Relaxed structures: amorphous SiO2/HfO2 with an oxide layer of 75% Zr and 25% Te

Each slab has the added oxide between SiO2 below and HfO2 above. Learned potentials melted, quenched and relaxed it. DFT then relaxed only its middle, for up to 12 steps.

A slab (Hf24O112Si24Te2Zr6), relaxed in r2SCAN:
168
Lattice="10.5 0 0 0 10.5 0 0 0 29" pbc="T T F"
O 4.976 3.59 5.123
O 7.311 4.863 5.175
O 5.118 6.359 5.183
O 6.064 8.851 5.235
O 5.819 0.955 5.324
O 8.697 2.614 5.429
O 8.28 0.032 5.456
O 0.345 1.408 5.502
O 3.318 1.573 5.601
Si 5.746 4.946 5.639
O 3.46 8.271 5.838
Si 4.845 2.131 5.875
O 9.864 5.05 5.933
Si 5.002 7.804 5.913
Si 6.719 10.214 5.86
Si 9.296 1.217 6.005
Si 8.514 4.124 5.987
Si 1.825 1.175 6.179
O 1.703 10.051 6.185
O 1.164 7.209 6.39
Si 2.095 8.552 6.665
Si 0.31 5.913 6.964
O 5.679 4.941 7.272
O 5.481 2.404 7.385
O 1.847 2.175 7.467
O 7.958 3.794 7.483
O 5.318 7.782 7.513
O 6.62 9.999 7.497
O 9.252 0.925 7.635
O 1.253 4.799 7.697
Si 6.4 3.652 7.956
O 9.771 6.56 7.99
O 2.117 8.838 8.264
Si 1.799 3.466 8.446
Si 5.643 9.071 8.446
O 8.858 8.914 8.664
O 4.357 10.012 8.764
Si 9.194 10.466 8.923
Si 9.422 7.498 9.243
O 3.186 3.694 9.333
O 0.211 0.109 9.449
Si 2.829 9.851 9.371
O 6.544 3.492 9.512
O 0.736 2.896 9.58
O 2.429 0.893 9.836
O 6.308 8.872 9.891
O 0.267 7.652 10.091
O 8.299 0.507 10.166
Si 0.896 1.391 10.198
O 8.322 6.772 10.198
O 2.369 9.092 10.717
Si 3.652 3.612 10.925
O 4.512 7.606 11.028
Si 6.677 3.395 11.093
Si 1.183 8.19 11.288
Si 5.456 8.926 11.295
O 3.787 5.139 11.402
O 5.137 2.97 11.468
O 4.594 10.269 11.542
Si 8.753 1.128 11.6
O 10.395 1.434 11.559
O 7.152 4.858 11.584
Si 8.383 5.933 11.575
O 7.768 2.405 11.725
O 9.894 5.298 11.685
O 2.738 2.691 11.853
Si 3.622 6.637 11.93
O 2.017 6.926 11.931
O 0.273 8.855 12.408
O 6.431 8.702 12.537
Zr 3.828 1.141 12.841
O 8.623 0.213 12.936
O 8.131 6.723 12.955
O 2.062 0.444 13.058
Te 0.559 5.089 13.207
O 4.188 6.767 13.427
O 5.752 0.625 13.813
Zr 0.305 10.32 13.759
O 9.998 3.72 13.895
Zr 7.132 9.657 14.113
Te 6.765 6.017 14.232
O 10.498 6.459 14.311
O 3.704 1.742 14.961
Si 4.116 7.289 14.97
O 7.153 2.918 15.105
O 9.294 9.262 15.148
O 10.272 1.405 15.198
O 7.269 7.675 15.157
O 4.942 8.659 15.284
O 1.602 9.832 15.268
O 8.077 5.325 15.367
O 2.599 7.234 15.425
Hf 5.764 1.657 15.644
Zr 9.015 3.411 15.624
O 5.179 6.216 15.706
O 7.163 0.199 15.976
Zr 9.395 7.082 15.982
Zr 2.098 1.177 16.25
Hf 9.22 0.259 16.605
O 10.065 4.954 16.694
Hf 2.094 8.584 16.84
O 0.293 7.782 17.147
Hf 5.965 7.754 17.086
O 1.591 2.822 17.282
O 3.247 10.468 17.307
O 8.958 2.244 17.372
O 5.307 2.413 17.42
O 0.55 0.008 17.454
O 8.041 7.072 17.576
O 3.921 7.815 17.66
Hf 0.86 4.437 18.093
O 5.886 9.433 18.282
O 8.705 9.743 18.305
O 2.259 5.675 18.474
O 5.862 6.237 18.463
O 2.003 8.964 19.024
Hf 3.907 9.661 19.142
Hf 5.626 2.688 19.294
O 7.355 4.036 19.341
Hf 3.976 6.191 19.287
Hf 0.115 9.527 19.266
Hf 8.814 2.57 19.406
Hf 7.756 6.246 19.43
O 7.199 1.338 19.593
O 10.123 4.174 19.662
Hf 7.301 9.75 19.701
O 4.635 0.92 19.877
O 10.019 0.921 19.932
O 4.608 4.338 19.884
O 9.836 7.846 19.929
O 4.458 7.961 20.044
O 7.092 7.864 20.169
O 3.342 2.65 21.535
O 8.593 2.646 21.534
O 3.344 6.143 21.53
O 8.591 6.147 21.53
O 3.342 9.659 21.527
O 8.59 9.658 21.526
O 0.617 2.648 21.733
O 5.867 2.644 21.724
O 0.614 6.145 21.727
O 5.866 6.141 21.73
O 0.615 9.649 21.723
O 5.864 9.644 21.727
Hf 4.748 0.895 22.016
Hf 9.999 0.898 22.018
Hf 4.749 4.391 22.021
Hf 10.001 4.394 22.021
Hf 4.754 7.893 22.017
Hf 10.002 7.898 22.014
Hf 2.085 2.646 23.121
Hf 7.332 2.642 23.116
Hf 2.087 6.145 23.112
Hf 7.337 6.141 23.115
Hf 2.086 9.649 23.111
Hf 7.337 9.646 23.112
O 0.933 0.895 23.545
O 3.375 0.898 23.489
O 6.181 0.895 23.541
O 8.624 0.894 23.491
O 0.936 4.399 23.547
O 3.377 4.396 23.493
O 6.185 4.39 23.546
O 8.624 4.397 23.49
O 0.94 7.897 23.535
O 3.378 7.898 23.483
O 6.19 7.893 23.542
O 8.629 7.899 23.483

A slab (Hf24O112Si24Te2Zr6), relaxed in r2SCAN:
168
Lattice="10.5 0 0 0 10.5 0 0 0 30" pbc="T T F"
O 4.485 0.013 5.046
O 4.401 7.62 5.109
O 4.502 2.638 5.592
Si 3.951 9.093 5.645
O 2.312 8.982 5.686
O 3.802 5.15 5.788
Si 5.057 1.201 6.043
O 6.688 1.162 6.208
O 2.048 3.235 6.42
Si 3.596 3.694 6.436
Si 4.222 6.594 6.389
O 0.42 6.954 6.823
Si 1.615 8.083 6.895
O 10.227 4.294 7.046
O 8.996 0.065 7.095
O 5.656 6.439 7.132
O 4.698 9.013 7.109
O 8.428 6.353 7.321
O 2.917 7.122 7.304
Si 7.608 0.792 7.524
Si 0.862 3.185 7.52
O 4.47 0.941 7.56
Si 9.959 5.845 7.562
O 0.477 1.61 7.703
O 0.916 9.347 7.696
Si 10.395 0.1 7.957
O 4.059 3.789 7.984
Si 6.963 6.134 8.024
O 6.933 4.547 8.314
Si 5.059 10.08 8.256
O 8.03 2.126 8.395
O 6.671 10.283 8.423
O 1.39 3.783 8.947
O 6.933 7.258 9.143
Si 7.171 3.208 9.229
O 10.192 5.789 9.166
O 10.007 10.337 9.528
O 5.69 2.644 9.558
Si 4.454 3.692 9.58
O 4.439 10.035 9.735
Si 0.776 4.881 9.971
O 0.945 8.216 10.194
O 2.045 5.815 10.343
O 5.021 5.029 10.383
O 3.596 7.852 10.47
O 3.33 3.128 10.614
Si 7.355 7.644 10.632
Si 10.176 9.14 10.596
O 7.934 3.331 10.658
O 8.835 8.253 10.763
Si 2.134 7.327 10.854
Si 4.64 8.983 10.955
O 6.235 8.716 11.06
O 0.127 4.319 11.318
O 7.144 6.288 11.485
O 1.401 1.738 11.72
O 9.411 1.398 11.838
Si 5.677 5.589 11.788
Si 8.052 2.267 11.897
O 6.737 1.331 11.972
Si 2.699 2.673 12.011
O 0.047 9.727 12.094
O 4.768 6.716 12.511
O 1.888 7.398 12.458
O 4.322 9.526 12.456
Si 0.302 0.867 12.614
O 3.741 1.818 12.932
O 6.026 4.489 12.913
O 2.167 3.788 13.147
Zr 10.368 3.944 13.238
Zr 5.445 0.68 13.299
O 8.321 3.126 13.284
O 1.522 0.1 13.627
O 9.306 5.422 13.775
Zr 1.27 8.6 13.832
O 0.062 1.887 14.045
O 6.37 9.341 14.018
Hf 4.808 7.935 14.1
Hf 7.398 4.869 14.316
O 7.008 6.964 14.531
O 6.616 1.638 14.646
O 8.691 10.292 14.608
O 9.724 8.03 14.729
O 3.042 8.782 14.742
Zr 2.301 1.674 14.808
Zr 2.752 5.014 15.13
O 4.247 0.721 15.236
O 4.307 6.243 15.16
O 1.323 6.79 15.174
Te 7.782 8.703 15.222
O 0.821 4.124 15.324
Hf 8.585 1.597 15.455
O 3.548 3.192 15.487
O 8.875 3.602 15.802
O 6.252 4.1 15.78
Si 10.454 7.183 15.951
Hf 5.394 2.357 16.147
O 5.143 8.43 16.205
O 1.868 0.599 16.333
Si 10.128 4.393 16.445
O 9.593 5.94 16.469
Hf 3.544 9.777 16.73
O 7.228 1.655 17.02
O 2.955 5.31 17.11
O 9.712 1.083 17.173
Hf 4.507 6.793 17.24
O 0.127 8.224 17.169
O 2.876 7.936 17.484
O 0.19 4.072 17.886
O 4.84 0.244 17.982
O 4.983 2.978 18.104
O 2.287 2.483 18.346
O 5.896 5.674 18.316
Zr 0.865 1.04 18.489
O 2.402 10.126 18.51
Hf 8.216 1.119 18.719
Te 6.57 3.883 18.706
Hf 1.964 4.682 18.828
Hf 1.271 8.261 18.759
O 7.638 9.836 18.904
O 5.079 7.93 18.952
Hf 3.716 1.365 19.313
O 1.13 6.455 19.549
O 9.881 1.779 19.786
Hf 5.899 9.549 19.829
O 6.748 1.865 19.868
O 3.683 5.158 19.92
O 0.286 9.593 19.873
Hf 5.375 6.442 20.434
O 1.91 1.142 20.538
O 1.374 3.903 20.52
O 6.26 4.324 20.465
O 4.237 2.558 20.773
O 4.273 10.446 20.771
O 6.693 8.183 20.936
O 9.521 7.546 21.146
Hf 0.49 2.372 21.517
O 4.017 7.427 21.488
Hf 3.214 4.111 21.737
Hf 5.957 2.305 21.864
Hf 0.17 5.97 21.872
Hf 10.483 9.283 21.938
O 6.58 6.073 22.049
O 6.708 0.31 22.063
O 2.163 5.68 22.208
Hf 3.067 0.589 22.443
O 10.256 4.014 22.489
Hf 7.929 7.632 22.524
O 10.215 0.846 22.586
O 2.314 2.517 22.615
O 4.948 4.141 22.717
O 1.781 9.644 22.747
O 7.736 2.72 22.781
O 0.695 7.555 22.994
Hf 2.786 7.713 22.998
O 8.871 9.311 23.142
O 8.992 6.054 23.231
O 4.783 1.331 23.267
Hf 8.504 0.97 23.701
Hf 5.59 5.854 23.74
O 3.903 9.445 23.699
Hf 5.822 9.896 23.68
Hf 8.629 4.097 23.916
O 6.388 7.925 23.851
O 3.836 6.585 24.242
O 6.975 4.855 24.714
O 9.227 2.441 24.82
O 7.062 0.278 24.871

A slab (Hf24O112Si24Te2Zr6), relaxed in r2SCAN:
168
Lattice="10.5 0 0 0 10.5 0 0 0 29" pbc="T T F"
O 0.985 2.749 5.066
O 1.237 5.369 5.193
O 4.037 5.784 5.264
O 2.121 0.061 5.44
O 10.129 0.573 5.441
O 2.299 7.861 5.418
O 9.185 4.072 5.649
Si 2.515 6.272 5.741
O 8.583 8.67 5.745
Si 1.067 1.28 5.775
O 7.373 2.01 5.828
Si 0.334 4.105 5.763
O 6.572 4.59 5.752
O 6.233 7.219 5.812
Si 5.492 5.781 6.078
Si 7.741 3.559 6.28
Si 1.964 9.177 6.315
O 6.373 9.893 6.285
Si 7.108 8.425 6.444
Si 9.562 9.841 6.353
Si 7.122 0.737 6.843
O 0.416 9.106 6.865
O 1.441 1.63 7.344
O 8.574 0.166 7.37
O 0.587 4.054 7.364
O 2.531 6.176 7.358
O 5.068 5.57 7.638
O 2.905 9.26 7.641
O 7.752 3.458 7.935
O 3.155 3.699 7.909
O 7.347 8.009 8.004
O 6.284 1.317 8.1
Si 1.657 3.068 8.08
Si 3.575 5.255 8.193
Si 6.851 2.59 8.975
Si 2.933 8.941 9.191
O 3.544 7.419 9.276
O 5.71 3.522 9.616
Si 7.56 7.889 9.589
O 1.451 2.783 9.682
O 3.638 5.085 9.826
O 8.62 6.714 9.976
O 1.555 9.169 9.983
O 4.207 9.504 10.111
O 7.736 2.003 10.167
O 6.124 7.429 10.194
O 7.899 9.318 10.268
Si 4.628 7.928 10.396
Si 4.562 4.016 10.617
O 3.777 2.636 11.004
O 8.065 4.263 11.013
Si 2.203 2.316 11.056
Si 8.897 5.611 11.148
O 10.488 5.133 11.287
O 1.863 0.796 11.439
Si 1.156 9.82 11.428
O 10.063 9.996 11.483
Si 8.099 2.593 11.658
Si 8.451 9.94 11.676
O 4.135 7.387 11.818
O 5.024 4.813 11.959
O 9.728 2.658 12.107
O 7.993 0.872 12.232
O 1.71 3.301 12.302
Si 0.216 3.928 12.326
O 8.75 6.361 12.581
Si 4.882 6.249 12.707
O 1.541 8.918 12.717
O 8.023 8.872 12.851
O 7.412 3.098 13.096
O 6.293 6.844 13.138
Si 7.796 7.356 13.413
O 10.466 4.227 13.928
O 3.793 6.179 13.906
O 3.895 9.272 14.013
O 2.867 1.42 14.238
Zr 2.442 7.861 14.286
Hf 8.765 2.952 14.47
Te 4.405 0.441 14.646
Te 10.353 10.131 14.626
O 10.477 1.544 14.74
O 8.18 7.306 14.966
Zr 1.81 2.982 15.05
O 2 5.035 15.151
O 0.532 7.345 15.181
O 1.376 9.643 15.62
O 7.65 1.93 15.734
O 8.637 4.432 15.828
O 5.618 6.566 15.829
Hf 4.038 5.401 15.924
Zr 0.075 5.486 15.851
O 5.625 4.047 16.005
O 3.195 7.516 16.128
O 9.362 9.822 16.226
O 3.974 0.035 16.404
O 3.305 3.213 16.353
O 6.372 9.271 16.402
O 0.509 3.433 16.531
Hf 7.138 7.318 16.703
Zr 7.545 0.3 16.912
Zr 6.971 3.603 17.199
Hf 0.518 8.354 17.269
Hf 4.242 8.766 17.399
O 0.971 6.28 17.562
O 9.168 7.417 17.687
O 6.082 1.607 17.754
O 9.16 1.555 17.993
O 3.701 5.367 17.951
O 7.283 5.561 17.952
O 2.078 1.555 18.107
O 5.619 7.588 18.232
O 2.293 8.689 18.268
Hf 0.256 2.818 18.43
Hf 3.62 3.186 18.35
O 7.447 9.997 18.826
O 5.523 3.921 18.889
O 9.54 4.286 18.898
O 0.162 9.722 18.863
O 4.225 9.934 19.1
O 1.935 3.994 19.183
Hf 2.123 5.996 19.344
Hf 9.085 6.136 19.326
Zr 2.154 0.08 19.386
Hf 5.634 5.931 19.403
Hf 9.118 0.369 19.619
Hf 5.751 0.748 19.557
O 3.984 1.83 19.95
O 0.386 6.867 20.018
O 0.369 1.549 20.063
O 7.481 1.661 20.139
O 3.847 6.762 20.071
O 7.377 6.808 20.113
O 2.149 0.438 21.677
O 5.658 0.441 21.675
O 9.159 0.441 21.67
O 2.147 5.69 21.679
O 5.656 5.695 21.675
O 9.154 5.694 21.681
O 2.152 2.962 21.877
O 5.655 2.966 21.867
O 9.153 2.968 21.868
O 2.162 8.215 21.874
O 5.661 8.218 21.865
O 9.164 8.216 21.873
Hf 0.401 1.848 22.16
Hf 3.904 1.85 22.162
Hf 7.406 1.85 22.156
Hf 0.411 7.098 22.167
Hf 3.911 7.101 22.16
Hf 7.411 7.101 22.161
Hf 2.153 4.433 23.262
Hf 5.656 4.435 23.256
Hf 9.153 4.434 23.262
Hf 2.162 9.684 23.262
Hf 5.664 9.683 23.257
Hf 9.164 9.686 23.258
O 0.405 0.473 23.631
O 3.907 0.475 23.63
O 7.415 0.475 23.625
O 0.405 5.723 23.639
O 3.903 5.725 23.628
O 7.402 5.727 23.634
O 0.399 3.282 23.689
O 3.907 3.286 23.687
O 7.403 3.284 23.685
O 0.415 8.531 23.694
O 3.917 8.534 23.689
O 7.41 8.534 23.686

A slab (Hf24O112Si24Te2Zr6), relaxed in r2SCAN:
168
Lattice="10.5 0 0 0 10.5 0 0 0 29" pbc="T T F"
O 5.09 1.649 5.049
O 3.092 10.142 5.032
O 2.459 2.173 5.065
O 7.808 2.2 5.314
O 2.63 7.328 5.339
Si 3.602 1.123 5.535
O 10.441 2.784 5.629
O 6.095 4.151 5.576
O 2.141 4.635 5.723
O 9.418 0.23 5.793
Si 6.279 2.517 5.766
O 0.182 6.115 5.785
Si 3.26 8.761 5.882
Si 1.507 3.139 5.962
Si 9.194 1.832 6.091
Si 1.749 6.162 6.115
O 4.846 8.746 6.106
O 8.343 5.433 6.222
O 9.32 8.074 6.349
O 6.265 6.781 6.521
Si 6.777 5.261 6.566
O 7.219 9.412 6.644
Si 9.443 6.507 6.721
Si 8.832 9.543 6.745
Si 6.088 8.315 7.012
O 3.617 1.126 7.166
O 6.202 2.205 7.365
O 2.619 8.9 7.36
O 1.699 2.822 7.557
O 8.988 1.961 7.716
O 1.749 6.509 7.722
O 6.53 4.688 8.066
Si 3.077 2.262 8.193
O 9.324 9.931 8.244
O 4.138 3.494 8.293
Si 5.746 3.326 8.443
O 9.465 6.393 8.352
Si 2.61 7.685 8.434
O 5.972 8.357 8.645
O 3.969 6.852 8.748
Si 9.336 0.938 8.939
O 0.224 1.436 9.614
O 2.832 1.536 9.594
Si 5.224 7.298 9.69
Si 9.479 6.023 9.926
O 2.016 8.109 9.872
O 6.185 3.262 9.982
O 8.232 1.008 10.12
O 8.354 4.899 10.217
O 0.408 5.356 10.218
O 5.981 6.011 10.254
Si 1.521 1.787 10.514
Si 6.812 4.646 10.608
O 1.724 3.324 11.033
O 9.32 7.255 10.971
O 4.395 7.945 11.018
Si 2.742 7.627 11.249
Si 1.297 4.849 11.453
O 2.454 6.055 11.612
O 7.027 8.346 11.589
O 1.518 0.731 11.724
Si 8.437 0.694 11.717
O 9.254 9.779 11.792
Si 8.598 8.294 11.997
O 6.729 4.282 12.149
O 4.016 0.068 12.212
O 9.297 1.887 12.411
O 2.256 8.655 12.4
O 7.011 0.511 12.469
Zr 5.69 9.537 12.51
Si 2.491 10.298 12.61
O 0.509 4.653 12.849
O 8.779 7.974 13.602
Zr 9.879 3.234 13.701
Si 6.809 4.655 13.697
O 6.624 6.244 13.839
O 2.151 0.1 14.147
O 8.228 4.097 14.284
O 5.439 8.852 14.319
O 5.604 3.907 14.486
O 0.802 7.445 14.962
O 0.273 2.272 15.169
Te 2.603 7.63 15.287
Zr 6.444 7.44 15.392
Zr 9.429 8.026 15.498
Zr 1.103 0.578 15.77
O 10.204 9.842 15.899
O 7.693 9.056 16.143
O 5.231 6.167 16.249
O 8.185 6.427 16.155
Te 5.155 0.964 16.428
O 3.814 2.449 16.374
Zr 5.203 4.21 16.376
O 2.571 6.149 16.412
O 2.55 9.256 16.381
O 6.415 2.379 16.736
O 6.29 0.226 17.92
O 1.38 0.907 17.915
O 9.322 7.835 17.916
O 3.932 0.639 18.005
O 9.149 4.244 18.029
O 6.596 4.466 18.015
O 8.933 0.878 18.057
O 3.969 4.331 18.112
O 1.495 4.225 18.189
Hf 8.07 6.087 18.195
O 6.728 7.717 18.178
O 3.962 7.777 18.213
Hf 7.988 9.465 18.17
Hf 8.004 2.64 18.349
O 1.463 7.749 18.291
Hf 2.747 2.592 18.404
Hf 2.726 6.055 18.466
Hf 2.741 9.367 18.473
Hf 0.015 0.81 19.578
Hf 0.075 4.299 19.613
Hf 0.036 7.812 19.646
Hf 5.323 0.642 19.719
Hf 5.371 4.34 19.694
O 9.46 6.063 19.741
Hf 5.392 7.736 19.672
O 9.449 9.559 19.741
O 4.243 2.474 19.768
O 9.467 2.555 19.865
O 4.218 6.003 19.947
O 6.765 2.488 19.957
O 4.185 9.519 19.978
O 1.514 2.44 20.064
O 1.465 5.977 20.117
O 6.767 5.972 20.089
O 6.771 9.549 20.074
O 1.46 9.636 20.056
O 0.361 0.772 21.748
O 0.356 4.267 21.749
O 5.611 0.767 21.76
O 5.606 4.261 21.762
O 0.358 7.769 21.75
O 5.608 7.758 21.761
O 2.89 0.766 21.944
O 2.886 4.271 21.946
O 2.888 7.769 21.946
O 8.139 0.764 21.954
O 8.133 4.262 21.962
O 8.136 7.764 21.957
Hf 1.773 2.518 22.227
Hf 7.022 2.512 22.248
Hf 1.772 6.019 22.23
Hf 7.022 6.013 22.248
Hf 1.773 9.518 22.23
Hf 7.025 9.514 22.244
Hf 4.356 0.765 23.341
Hf 9.614 0.765 23.339
Hf 4.355 4.266 23.342
Hf 9.614 4.263 23.34
Hf 4.355 7.765 23.342
Hf 9.612 7.765 23.34
O 0.409 2.518 23.706
O 5.652 2.512 23.721
O 0.408 6.016 23.707
O 5.653 6.01 23.721
O 0.407 9.52 23.705
O 5.651 9.514 23.711
O 3.209 2.517 23.757
O 8.466 2.512 23.774
O 3.209 6.019 23.762
O 8.468 6.016 23.77
O 3.209 9.517 23.764
O 8.466 9.516 23.77

A slab (Hf24O112Si24Te2Zr6), relaxed in r2SCAN:
168
Lattice="10.5 0 0 0 10.5 0 0 0 29" pbc="T T F"
O 4.387 8.602 5.052
O 2.157 7.042 5.192
O 7.006 9.18 5.217
O 1.742 9.541 5.27
O 4.971 0.527 5.462
O 9.665 8.575 5.479
Si 2.89 8.423 5.627
Si 5.517 9.542 5.769
O 5.868 2.868 5.906
O 2.182 4.626 5.931
O 10.315 5.756 5.872
O 10.125 0.453 6
O 7.888 6.806 5.976
O 8.047 4.34 6.076
Si 8.16 8.385 6.051
Si 0.329 9.527 6.089
O 3.144 2.26 6.215
Si 1.388 6 6.169
Si 4.702 1.822 6.373
O 0.4 2.81 6.39
Si 8.85 5.644 6.54
Si 1.938 3.24 6.694
Si 7.188 3.207 6.798
Si 9.874 1.693 6.971
O 8.286 2.009 6.954
O 3.113 8.473 7.244
O 5.635 9.435 7.382
O 8.072 8.752 7.645
O 0.643 9.047 7.627
O 1.496 6.551 7.701
O 4.987 1.571 7.966
O 8.966 5.626 8.164
Si 1.843 8.073 8.168
O 1.97 3.516 8.279
O 6.578 3.609 8.268
O 10.328 1.296 8.456
Si 6.776 9.222 8.509
Si 5.509 2.67 9.058
O 7.3 0.015 9.322
Si 2.576 2.873 9.647
O 4.144 3.271 9.634
O 2.321 8.422 9.624
Si 9.36 5.944 9.692
O 6.142 8.242 9.686
O 2.043 1.335 9.771
Si 0.424 1.019 9.939
O 9.879 7.471 9.988
O 0.098 5.012 10.112
O 0.126 9.973 10.337
O 6.27 2.117 10.368
O 8.043 5.62 10.628
Si 6.828 0.655 10.739
O 2.524 6.103 10.729
O 2.055 3.576 10.993
Si 2.589 7.679 11.021
O 10.303 1.888 11.142
Si 1.379 5.009 11.105
Si 10.375 8.586 11.075
Si 5.552 8.633 11.167
O 5.554 10.252 11.258
O 4.068 8.092 11.527
O 7.938 0.713 11.856
O 1.268 8.161 11.869
Si 7.755 5.143 12.147
O 9.2 8.664 12.184
O 6.559 8.112 12.341
O 6.174 4.929 12.472
O 0.927 5.345 12.591
O 8.853 4.072 12.659
Zr 9.26 1.854 12.881
O 3.169 1.173 13.089
O 8.308 6.413 13.137
Si 7.996 8.05 13.052
O 10.29 0.166 13.946
O 4.657 3.159 13.853
Si 5.345 4.667 13.889
Hf 10.112 5.475 13.977
Te 4.858 1.295 14.089
O 7.683 2.131 14.114
O 0.457 2.632 14.081
O 4.1 5.626 14.298
Zr 1.685 0.95 14.383
O 10.439 7.295 14.616
O 8.084 8.662 14.555
O 6.437 4.756 15.061
Zr 10.176 9.045 15.272
O 1.707 9.472 15.325
O 1.251 5.012 15.364
O 5.052 8.615 15.429
O 3.638 0.667 15.454
O 9.162 4.457 15.452
Zr 7.434 3.174 15.737
Hf 0.243 3.337 15.993
Zr 3.001 5.771 15.952
O 5.807 1.879 16.07
Te 6.543 9.493 16.146
O 1.505 1.732 16.312
O 9.171 2.024 16.413
Zr 3.353 9.422 16.556
O 3.444 4.51 17.26
O 3.255 7.434 17.287
O 10.086 8.739 17.317
O 7.188 8.345 17.498
O 5.211 10.063 17.532
O 7.396 5.674 17.761
O 7.208 3.042 17.938
O 0.042 6.019 17.921
O 0.286 3.228 18.045
O 2.191 10.1 18.119
Hf 8.82 6.94 18.172
O 7.632 0.44 18.278
Hf 1.793 1.587 18.292
Hf 5.662 1.599 18.267
O 3.711 2.102 18.255
Hf 8.983 1.874 18.376
O 0.026 0.698 19.049
Hf 0.343 9.238 19.191
Hf 3.668 3.979 19.295
O 4.998 5.556 19.349
Hf 3.601 7.073 19.317
Hf 7.076 4.594 19.373
Hf 6.742 9.462 19.441
Hf 0.255 4.749 19.457
O 2.242 5.51 19.537
O 8.92 8.461 19.713
O 5.508 3.113 19.805
O 8.872 5.726 19.817
O 5.295 8.125 19.846
O 5.628 0.458 19.871
O 1.89 2.96 19.88
O 8.883 3.186 19.879
O 1.87 8.123 19.864
O 0.151 4.246 21.52
O 3.652 4.246 21.521
O 7.154 4.243 21.52
O 0.16 9.497 21.515
O 3.659 9.492 21.516
O 7.153 9.495 21.518
O 0.152 1.72 21.713
O 3.655 1.718 21.707
O 7.15 1.718 21.711
O 0.149 6.969 21.714
O 3.653 6.967 21.717
O 7.157 6.965 21.708
Hf 1.903 2.836 22
Hf 5.402 2.837 22.002
Hf 8.901 2.835 22.002
Hf 1.902 8.083 21.999
Hf 5.405 8.083 22
Hf 8.902 8.085 21.999
Hf 0.154 0.248 23.1
Hf 3.655 0.248 23.098
Hf 7.151 0.25 23.102
Hf 0.148 5.498 23.105
Hf 3.65 5.497 23.107
Hf 7.153 5.499 23.104
O 1.907 1.394 23.523
O 5.4 1.398 23.529
O 8.9 1.398 23.529
O 1.9 4.202 23.475
O 5.399 4.205 23.477
O 8.9 4.205 23.475
O 1.896 6.644 23.529
O 5.405 6.646 23.527
O 8.899 6.65 23.534
O 1.907 9.452 23.471
O 5.406 9.455 23.473
O 8.906 9.458 23.467
